Relaxed structures: Cs3K2AuBi2

In Cs3K2AuBi2, a fraction x of the Au atoms was replaced by Ag. Every composition used one cell of 16 atoms with 2 of these sites, and the atoms and the lattice relaxed.

Cs3K2AuBi2 (C2/m), relaxed in r2SCAN (VASP):
{"group": "C2/m", "cell": {"a": 10.963, "b": 6.329, "c": 10.641, "beta": 110.09}, "sites": [["Au", "2d", 0, 0.5, 0.5], ["Bi", "4i", 0.0921, 0.5, 0.7765], ["Cs", "2a", 0, 0, 0], ["Cs", "4i", 0.1385, 0, 0.4154], ["K", "4i", 0.2153, 0.5, 0.1457]]}

Cs3K2AuBi2 (C2/m), relaxed in PBEsol (GPAW):
{"group": "C2/m", "cell": {"a": 10.801, "b": 6.236, "c": 10.517, "beta": 110.03}, "sites": [["Au", "2d", 0, 0.5, 0.5], ["Bi", "4i", 0.0925, 0.5, 0.7778], ["Cs", "2a", 0, 0, 0], ["Cs", "4i", 0.1374, 0, 0.4124], ["K", "4i", 0.2163, 0.5, 0.1489]]}

Cs6K4AgAuBi4 (C2/m), relaxed in PBEsol (GPAW):
{"group": "C2/m", "cell": {"a": 20.106, "b": 6.249, "c": 10.825, "beta": 100.31}, "sites": [["Ag", "2c", 0, 0, 0.5], ["Au", "2b", 0, 0.5, 0], ["Bi", "4i", 0.1387, 0, 0.5465], ["Bi", "4i", 0.1388, 0.5, 0.0463], ["Cs", "4i", 0.0443, 0.5, 0.6847], ["Cs", "4i", 0.0451, 0, 0.1786], ["Cs", "4i", 0.2497, 0.5, 0.7473], ["K", "4i", 0.175, 0.5, 0.3924], ["K", "4i", 0.1763, 0, 0.8915]]}

Cs3K2AgBi2 (C2/m), relaxed in r2SCAN (VASP):
{"group": "C2/m", "cell": {"a": 11.009, "b": 6.356, "c": 10.685, "beta": 110.1}, "sites": [["Ag", "2d", 0, 0.5, 0.5], ["Bi", "4i", 0.092, 0.5, 0.7764], ["Cs", "2a", 0, 0, 0], ["Cs", "4i", 0.1371, 0, 0.4112], ["K", "4i", 0.2152, 0.5, 0.1453]]}

Cs3K2AgBi2 (C2/m), relaxed in PBEsol (GPAW):
{"group": "C2/m", "cell": {"a": 10.845, "b": 6.261, "c": 10.544, "beta": 110.06}, "sites": [["Ag", "2d", 0, 0.5, 0.5], ["Bi", "4i", 0.0924, 0.5, 0.7773], ["Cs", "2a", 0, 0, 0], ["Cs", "4i", 0.1362, 0, 0.4088], ["K", "4i", 0.2161, 0.5, 0.1483]]}
